Relaxed structures: Pnnm CuSe2(001) on Cmcm CaTi2O4(010)

2 cells of CuSe2(001) on 2 of CaTi2O4(010), with [010] along [100]; the film is strained by +0.1% and −0.9% in the plane and +0.6% along its normal. The learned potential PET-MAD placed the film on the substrate, for up to three pairs of terminations. DFT then relaxed up to 6 Å on each side of the interface, with the rest of the substrate held and the rest of the film rigid, and the same atoms of each slab alone.

The interface (12 Ca, 14 Cu, 48 O, 28 Se and 24 Ti atoms), relaxed in r2SCAN+rVV10:
126
Lattice="6.1402 0 0 0 10.0269 0 0 0 40.32" pbc="T T F"
O 1.532 4.915 6.505
O 4.602 4.915 6.505
O 0 7.473 7.067
O 3.07 7.473 7.067
Ca 1.538 2.568 7.402
Ca 4.608 2.568 7.402
Ti 3.061 5.617 7.366
Ti 6.131 5.617 7.366
Ti 0.004 9.24 7.479
Ti 3.074 9.24 7.479
O 3.067 1.106 8.469
O 6.137 1.106 8.469
O 0 3.901 8.516
O 3.07 3.901 8.516
O 1.539 6.036 8.878
O 4.609 6.036 8.878
O 1.527 8.966 8.904
O 4.597 8.966 8.904
Ti 1.533 0.662 9.84
Ti 4.603 0.662 9.84
Ti 1.537 4.366 9.888
Ti 4.607 4.366 9.888
Ca 0 7.468 9.921
Ca 3.07 7.468 9.921
O 1.533 2.511 10.521
O 4.604 2.511 10.521
O 3.069 0.041 11.095
O 6.139 0.041 11.095
O 0.001 5.01 11.106
O 3.071 5.01 11.106
O 1.533 7.519 11.693
O 4.604 7.519 11.693
Ca 0 2.507 12.263
Ca 3.07 2.507 12.263
Ti 1.535 5.656 12.292
Ti 4.605 5.656 12.292
Ti 1.535 9.384 12.292
Ti 4.605 9.384 12.292
O 1.535 1.071 13.353
O 4.605 1.071 13.353
O 1.535 3.942 13.353
O 4.605 3.942 13.353
O 0 6.085 13.68
O 3.07 6.085 13.68
O 0 8.955 13.68
O 3.07 8.955 13.68
Ti 0 0.642 14.741
Ti 3.07 0.642 14.741
Ti 0 4.371 14.741
Ti 3.07 4.371 14.741
Ca 1.535 7.52 14.77
Ca 4.605 7.52 14.77
O 0.02 2.503 15.325
O 3.047 2.501 15.326
O 4.593 9.874 15.82
O 4.601 5.034 15.942
O 1.536 5.094 15.905
O 1.546 9.974 15.916
O 3.076 7.495 16.453
O 6.13 7.495 16.462
Ca 4.602 2.61 17.069
Ti 0.018 5.723 17.201
Ti 3.047 5.742 17.208
Ti 0.027 9.364 17.196
Ca 1.53 2.341 17.319
Ti 3.025 9.335 17.268
O 3.244 1.008 17.923
O 5.954 1.008 17.9
O 0.021 4.02 18.136
O 3.04 4.018 18.141
O 1.558 8.833 18.427
O 1.539 6.132 18.548
O 4.594 6.132 18.524
O 4.57 8.879 18.52
Ti 4.603 0.726 19.503
Ti 1.545 4.313 19.581
Ti 4.577 4.352 19.55
O 4.607 2.517 19.741
O 1.536 2.439 19.763
Ca 0.036 7.726 19.803
Ca 3.04 7.687 19.893
O 6.052 0.084 20.46
O 3.204 0.122 20.615
Ti 1.521 0.943 20.805
Se 6.119 5.045 21.291
Se 3.071 5.066 21.343
Se 1.503 8.058 22.323
Cu 3.494 0.934 22.928
Se 1.4 2.038 22.926
Cu 5.925 6.637 23.091
Cu 1.397 9.857 23.889
Se 4.143 3.079 24.31
Se 4.216 7.735 24.315
Se 5.127 9.926 24.274
Se 5.752 4.81 24.685
Cu 1.835 3.787 24.752
Se 2.308 0.355 26.21
Cu 4.63 1.397 26.211
Cu 4.874 6.441 26.347
Se 1.072 7.314 26.342
Se 2.497 5.476 26.396
Se 0.928 2.22 26.469
Se 4.071 2.917 28.182
Cu 1.714 3.841 28.184
Se 5.498 4.767 28.184
Se 4.071 7.931 28.182
Cu 1.714 8.854 28.184
Se 5.498 9.78 28.184
Cu 4.782 1.34 30.045
Cu 4.782 6.353 30.045
Se 2.42 0.406 30.066
Se 1.006 2.264 30.065
Se 2.42 5.42 30.066
Se 1.006 7.277 30.065
Se 4.005 2.961 31.846
Se 5.554 4.725 31.848
Se 4.005 7.974 31.846
Se 5.554 9.739 31.848
Cu 1.708 3.838 32.066
Cu 1.708 8.851 32.066
Cu 4.773 1.335 33.367
Cu 4.773 6.348 33.367
Se 2.509 0.478 33.853
Se 0.903 2.188 33.855
Se 2.509 5.491 33.853
Se 0.903 7.201 33.855

The strained slab of Pnnm CuSe2(001) alone (14 Cu and 28 Se atoms), relaxed in r2SCAN+rVV10:
42
Lattice="6.1402 0 0 0 10.0269 0 0 0 25.6" pbc="T T F"
Se 2.484 0.505 7.121
Se 0.888 2.227 7.12
Se 2.484 5.519 7.121
Se 0.888 7.24 7.12
Cu 4.755 1.367 7.573
Cu 4.755 6.38 7.573
Cu 1.687 3.872 8.931
Cu 1.687 8.885 8.931
Se 3.999 2.987 9.134
Se 5.517 4.759 9.132
Se 3.999 8.001 9.134
Se 5.517 9.773 9.132
Se 2.392 0.434 10.915
Cu 4.759 1.365 10.915
Se 0.985 2.297 10.915
Se 2.392 5.447 10.915
Cu 4.759 6.379 10.915
Se 0.985 7.311 10.915
Se 4.046 2.947 12.797
Cu 1.69 3.871 12.798
Se 5.474 4.796 12.798
Se 4.046 7.96 12.797
Cu 1.69 8.884 12.798
Se 5.474 9.81 12.798
Se 2.396 0.436 14.68
Cu 4.758 1.369 14.66
Se 0.982 2.294 14.68
Se 2.396 5.449 14.68
Cu 4.758 6.383 14.66
Se 0.982 7.307 14.68
Se 3.981 2.991 16.461
Se 5.53 4.755 16.463
Se 3.981 8.004 16.461
Se 5.53 9.768 16.463
Cu 1.683 3.868 16.68
Cu 1.683 8.881 16.68
Cu 4.749 1.365 17.982
Cu 4.749 6.378 17.982
Se 2.485 0.508 18.467
Se 0.879 2.217 18.47
Se 2.485 5.521 18.467
Se 0.879 7.231 18.47

The interface (12 Ca, 14 Cu, 48 O, 28 Se and 24 Ti atoms), relaxed in r2SCAN+rVV10:
126
Lattice="6.1402 0 0 0 10.0269 0 0 0 40.32" pbc="T T F"
O 1.532 5.865 6.641
O 4.602 5.865 6.641
O 1.532 9.173 6.64
O 4.602 9.173 6.64
Ca 3.067 7.519 7.235
Ca 6.137 7.519 7.235
Ti 1.533 0.53 7.716
Ti 4.603 0.53 7.716
Ti 1.533 4.482 7.72
Ti 4.603 4.482 7.72
O 1.537 2.507 7.999
O 4.607 2.507 7.999
O 3.067 0.091 8.857
O 6.137 0.091 8.857
O 3.067 4.923 8.857
O 6.137 4.923 8.857
O 1.533 7.52 9.28
O 4.603 7.52 9.28
Ca 0.001 2.506 9.902
Ca 3.071 2.506 9.902
Ti 1.535 5.71 9.988
Ti 4.605 5.71 9.988
Ti 1.537 9.33 9.988
Ti 4.607 9.33 9.988
O 1.534 1.068 11.023
O 4.604 1.068 11.023
O 1.534 3.945 11.021
O 4.604 3.945 11.021
O 0 6.101 11.386
O 3.07 6.101 11.386
O 0 8.94 11.387
O 3.07 8.94 11.387
Ti 0 0.642 12.415
Ti 3.07 0.642 12.415
Ti 0 4.371 12.415
Ti 3.07 4.371 12.415
Ca 1.535 7.52 12.444
Ca 4.605 7.52 12.444
O 0 2.507 13.021
O 3.07 2.507 13.021
O 1.535 0 13.615
O 4.605 0 13.615
O 1.535 5.013 13.615
O 4.605 5.013 13.615
O 0 7.52 14.209
O 3.07 7.52 14.209
Ca 1.535 2.507 14.786
Ca 4.605 2.507 14.786
Ti 0 5.656 14.816
Ti 3.07 5.656 14.816
Ti 0 9.384 14.816
Ti 3.07 9.384 14.816
O 3.131 3.98 15.702
O 6.093 3.997 15.814
O 3.083 1.01 15.873
O 6.138 1.024 15.9
O 4.58 6.122 16.035
O 1.527 6.024 16.143
O 1.543 8.953 16.087
O 4.613 8.96 16.091
Ti 4.495 4.391 17.14
Ca 0.008 7.476 17.199
Ca 3.096 7.469 17.271
Ti 1.534 0.643 17.355
Ti 4.628 0.632 17.405
O 1.592 2.606 17.365
O 4.536 2.606 17.52
Ti 1.363 4.375 17.488
O 3.094 5.149 18.16
O 5.872 5.228 18.152
O 0.032 9.555 18.204
O 3.098 9.57 18.199
O 1.496 7.385 18.933
O 4.718 7.466 18.909
O 1.551 1.097 19.341
O 4.614 1.054 19.465
Ca 3.092 2.698 19.504
O 1.358 4.141 19.514
Ti 1.579 9.276 19.627
Ti 4.735 9.245 19.729
Ti 1.805 5.895 20.013
Ti 4.973 5.899 20.012
O 4.53 4.172 20.432
Ca 0.026 2.433 20.561
Se 3.156 7.91 21.312
Se 0.218 9.624 21.651
Se 0.386 6.02 21.977
Se 2.129 2.969 22.409
Cu 4.072 4.381 22.366
Cu 4.377 9.152 22.851
Se 5.24 2.617 24.008
Se 3.56 5.768 24.224
Se 3.657 0.819 24.293
Cu 1.404 1.776 24.326
Cu 1.211 6.668 24.28
Se 5.081 7.594 24.511
Se 0.601 0.212 26.043
Cu 4.407 4.191 25.996
Se 1.99 8.34 26.015
Se 0.583 5.134 26.165
Cu 4.344 9.304 26.153
Se 2.072 3.331 26.268
Se 3.65 0.821 27.996
Cu 1.294 1.745 27.998
Se 5.077 2.671 27.998
Se 3.65 5.835 27.996
Cu 1.294 6.759 27.998
Se 5.077 7.684 27.998
Se 0.585 0.168 29.879
Se 1.999 3.324 29.88
Cu 4.361 4.257 29.859
Se 0.585 5.181 29.879
Se 1.999 8.337 29.88
Cu 4.361 9.27 29.859
Se 3.584 0.865 31.66
Se 5.133 2.629 31.662
Se 3.584 5.878 31.66
Se 5.133 7.643 31.662
Cu 1.287 1.742 31.88
Cu 1.287 6.756 31.88
Cu 4.353 4.253 33.181
Cu 4.353 9.266 33.181
Se 0.482 0.092 33.669
Se 2.089 3.395 33.667
Se 0.482 5.105 33.669
Se 2.089 8.409 33.667
